Relaxed structures from a DFT study of SiCl2CH3 adsorbed on Sc/Si-terminated ScSi(010) (axes c < a < b)

They can include metastable forms and reference structures, such as a clean host or a free molecule. Learned potentials proposed many of the starting structures, and made any amorphous part.

A slab (CCl2H3Sc32Si33), relaxed in rev-vdW-DF2 with the first 32 atoms held:
71
Lattice="10.8048 0 0 -0.896 10.7675 0 0 0 25" pbc="T T F"
Sc 0.619 0.673 6
Sc 6.022 0.673 6
Sc 3.096 3.365 6
Sc 8.499 3.365 6
Sc 0.171 6.057 6
Sc 5.574 6.057 6
Sc 2.648 8.749 6
Sc 8.051 8.749 6
Si 3.321 0.673 6.562
Si 8.723 0.673 6.562
Si 0.395 3.365 6.562
Si 5.798 3.365 6.562
Si 2.873 6.057 6.562
Si 8.275 6.057 6.562
Si -0.053 8.749 6.562
Si 5.35 8.749 6.562
Si 4.559 2.019 8.182
Si 9.961 2.019 8.182
Si 1.634 4.711 8.182
Si 7.036 4.711 8.182
Si 4.111 7.403 8.182
Si 9.514 7.403 8.182
Si 1.186 10.095 8.182
Si 6.588 10.095 8.182
Sc 1.858 2.019 8.744
Sc 7.26 2.019 8.744
Sc 4.335 4.711 8.744
Sc 9.738 4.711 8.744
Sc 1.41 7.403 8.744
Sc 6.812 7.403 8.744
Sc 3.887 10.095 8.744
Sc 9.289 10.095 8.744
Sc 4.554 2.016 10.935
Sc 9.962 2.016 10.931
Sc 1.642 4.716 10.94
Sc 7.035 4.714 10.93
Sc 4.112 7.398 10.941
Sc 9.511 7.412 10.948
Sc 1.184 10.098 10.938
Sc 6.59 10.086 10.945
Si 1.855 2.019 11.502
Si 7.256 2.007 11.473
Si 4.342 4.708 11.498
Si 9.741 4.72 11.487
Si 1.406 7.405 11.494
Si 6.82 7.401 11.522
Si 3.891 10.095 11.493
Si 9.281 10.098 11.522
Si 8.498 3.352 13.031
Si 6.021 0.678 13.142
Si 5.568 6.059 13.149
Si 0.62 0.677 13.152
Si 3.107 3.366 13.156
Si 0.171 6.067 13.151
Si 8.05 8.749 13.185
Si 2.647 8.75 13.156
Sc 3.326 0.672 13.577
Sc 0.375 3.385 13.616
Sc 5.825 3.37 13.594
Sc 2.869 6.056 13.581
Sc -0.047 8.751 13.586
Sc 5.341 8.754 13.586
Sc 8.715 0.722 13.7
Sc 8.281 5.999 13.688
Si 9.787 3.444 16.011
Cl 8.064 4.973 16.127
Cl 8.571 1.53 16.225
C 10.242 3.602 17.845
H -0.092 4.584 18.011
H 0.176 2.823 18.09
H 9.383 3.502 18.523

A slab (CCl2H3Sc32Si33), relaxed in rev-vdW-DF2 with the first 32 atoms held:
71
Lattice="10.8048 0 0 -0.896 10.7675 0 0 0 25" pbc="T T F"
Sc 0.619 0.673 6
Sc 6.022 0.673 6
Sc 3.096 3.365 6
Sc 8.499 3.365 6
Sc 0.171 6.057 6
Sc 5.574 6.057 6
Sc 2.648 8.749 6
Sc 8.051 8.749 6
Si 3.321 0.673 6.562
Si 8.723 0.673 6.562
Si 0.395 3.365 6.562
Si 5.798 3.365 6.562
Si 2.873 6.057 6.562
Si 8.275 6.057 6.562
Si -0.053 8.749 6.562
Si 5.35 8.749 6.562
Si 4.559 2.019 8.182
Si 9.961 2.019 8.182
Si 1.634 4.711 8.182
Si 7.036 4.711 8.182
Si 4.111 7.403 8.182
Si 9.514 7.403 8.182
Si 1.186 10.095 8.182
Si 6.588 10.095 8.182
Sc 1.858 2.019 8.744
Sc 7.26 2.019 8.744
Sc 4.335 4.711 8.744
Sc 9.738 4.711 8.744
Sc 1.41 7.403 8.744
Sc 6.812 7.403 8.744
Sc 3.887 10.095 8.744
Sc 9.289 10.095 8.744
Sc 4.559 2.011 10.942
Sc 9.959 2.021 10.937
Sc 1.633 4.715 10.943
Sc 7.044 4.705 10.924
Sc 4.108 7.406 10.935
Sc 9.52 7.405 10.95
Sc 1.18 10.096 10.937
Sc 6.582 10.099 10.952
Si 1.86 2.028 11.494
Si 7.254 2.019 11.522
Si 4.327 4.694 11.466
Si 9.741 4.713 11.513
Si 1.413 7.4 11.505
Si 6.823 7.412 11.476
Si 3.89 10.097 11.511
Si 9.281 10.095 11.5
Si 5.59 6.02 12.988
Si 3.098 3.388 13.149
Si 2.623 8.772 13.119
Si 0.613 0.68 13.156
Si 6.016 0.662 13.182
Si 8.507 3.364 13.151
Si 0.194 6.062 13.176
Si 8.035 8.757 13.168
Sc 3.307 0.689 13.584
Sc 8.722 0.671 13.591
Sc 0.406 3.367 13.585
Sc 8.235 6.074 13.637
Sc -0.064 8.755 13.587
Sc 5.798 3.4 13.691
Sc 2.953 6.106 13.662
Sc 5.325 8.667 13.668
Cl 4.55 7.296 15.85
Si 6.655 6.091 15.89
Cl 5.681 4.051 16.223
C 6.891 6.507 17.729
H 7.148 7.574 17.823
H 7.747 5.919 18.1
H 6.014 6.294 18.355

A slab (CCl2H3Sc32Si33), relaxed in rev-vdW-DF2 with the first 32 atoms held:
71
Lattice="10.8048 0 0 -0.896 10.7675 0 0 0 25" pbc="T T F"
Sc 0.619 0.673 6
Sc 6.022 0.673 6
Sc 3.096 3.365 6
Sc 8.499 3.365 6
Sc 0.171 6.057 6
Sc 5.574 6.057 6
Sc 2.648 8.749 6
Sc 8.051 8.749 6
Si 3.321 0.673 6.562
Si 8.723 0.673 6.562
Si 0.395 3.365 6.562
Si 5.798 3.365 6.562
Si 2.873 6.057 6.562
Si 8.275 6.057 6.562
Si -0.053 8.749 6.562
Si 5.35 8.749 6.562
Si 4.559 2.019 8.182
Si 9.961 2.019 8.182
Si 1.634 4.711 8.182
Si 7.036 4.711 8.182
Si 4.111 7.403 8.182
Si 9.514 7.403 8.182
Si 1.186 10.095 8.182
Si 6.588 10.095 8.182
Sc 1.858 2.019 8.744
Sc 7.26 2.019 8.744
Sc 4.335 4.711 8.744
Sc 9.738 4.711 8.744
Sc 1.41 7.403 8.744
Sc 6.812 7.403 8.744
Sc 3.887 10.095 8.744
Sc 9.289 10.095 8.744
Sc 4.519 2.006 10.908
Sc 7.03 4.716 10.911
Sc 9.523 7.444 10.908
Sc 1.173 10.107 10.945
Sc 9.962 2.019 10.96
Sc 1.668 4.713 10.953
Sc 4.126 7.389 10.972
Sc 6.589 10.061 10.953
Si 7.216 1.981 11.439
Si 9.772 4.758 11.438
Si 1.832 2.023 11.536
Si 4.358 4.703 11.531
Si 1.432 7.416 11.498
Si 6.822 7.38 11.531
Si 3.875 10.072 11.498
Si 9.283 10.12 11.536
Si 8.503 3.361 12.859
Si 5.968 0.699 13.061
Si 3.148 3.325 13.103
Si 0.141 6.107 13.06
Si 8.095 8.701 13.103
Si 0.573 0.716 13.225
Si 5.565 6.064 13.19
Si 2.673 8.726 13.191
Sc 3.31 0.665 13.596
Sc -0.046 8.76 13.596
Sc 5.901 3.348 13.656
Sc 8.301 5.956 13.655
Sc 8.586 0.662 13.85
Sc 0.395 3.502 13.849
Sc 2.796 5.966 13.772
Sc 5.434 8.832 13.772
Si 8.656 3.22 15.143
Cl 1.737 4.841 15.776
Cl 6.468 9.98 15.776
H 6.242 4.25 15.859
H 7.437 5.545 15.854
C 7.337 4.439 15.976
H 7.516 4.279 17.053

A slab (CCl2H3Sc32Si33), relaxed in rev-vdW-DF2 with the first 32 atoms held:
71
Lattice="10.8048 0 0 -0.896 10.7675 0 0 0 25" pbc="T T F"
Sc 0.619 0.673 6
Sc 6.022 0.673 6
Sc 3.096 3.365 6
Sc 8.499 3.365 6
Sc 0.171 6.057 6
Sc 5.574 6.057 6
Sc 2.648 8.749 6
Sc 8.051 8.749 6
Si 3.321 0.673 6.562
Si 8.723 0.673 6.562
Si 0.395 3.365 6.562
Si 5.798 3.365 6.562
Si 2.873 6.057 6.562
Si 8.275 6.057 6.562
Si -0.053 8.749 6.562
Si 5.35 8.749 6.562
Si 4.559 2.019 8.182
Si 9.961 2.019 8.182
Si 1.634 4.711 8.182
Si 7.036 4.711 8.182
Si 4.111 7.403 8.182
Si 9.514 7.403 8.182
Si 1.186 10.095 8.182
Si 6.588 10.095 8.182
Sc 1.858 2.019 8.744
Sc 7.26 2.019 8.744
Sc 4.335 4.711 8.744
Sc 9.738 4.711 8.744
Sc 1.41 7.403 8.744
Sc 6.812 7.403 8.744
Sc 3.887 10.095 8.744
Sc 9.289 10.095 8.744
Sc 4.549 2.007 10.946
Sc 9.917 2.027 10.928
Sc 1.631 4.726 10.93
Sc 7.072 4.701 10.931
Sc 4.134 7.43 10.93
Sc 1.178 10.069 10.934
Sc 9.546 7.406 10.964
Sc 6.571 10.096 10.961
Si 1.817 1.984 11.433
Si 4.364 4.746 11.46
Si 1.424 7.384 11.494
Si 6.846 7.409 11.494
Si 3.89 10.111 11.496
Si 9.27 10.091 11.5
Si 7.231 2.019 11.552
Si 9.761 4.713 11.558
Si 3.052 3.371 12.885
Si 2.655 8.746 12.994
Si 0.555 0.727 13.057
Si 5.66 6.011 13.053
Si 5.975 0.641 13.198
Si 8.491 3.364 13.212
Si 0.243 6.096 13.205
Si 8.057 8.749 13.19
Sc 8.701 0.672 13.61
Sc 8.313 6.06 13.612
Sc 0.471 3.37 13.693
Sc 5.69 3.353 13.714
Sc 3.214 0.653 13.796
Sc 3.049 6.085 13.801
Sc 5.272 8.633 13.759
Sc 0.04 8.869 13.763
Si 3.274 3.215 15.178
Cl 4.184 7.464 15.744
Cl 1.094 10.062 15.743
H 0.947 4.426 15.805
H 0.831 2.603 15.932
C 1.5 3.49 16.037
H 1.691 3.552 17.118
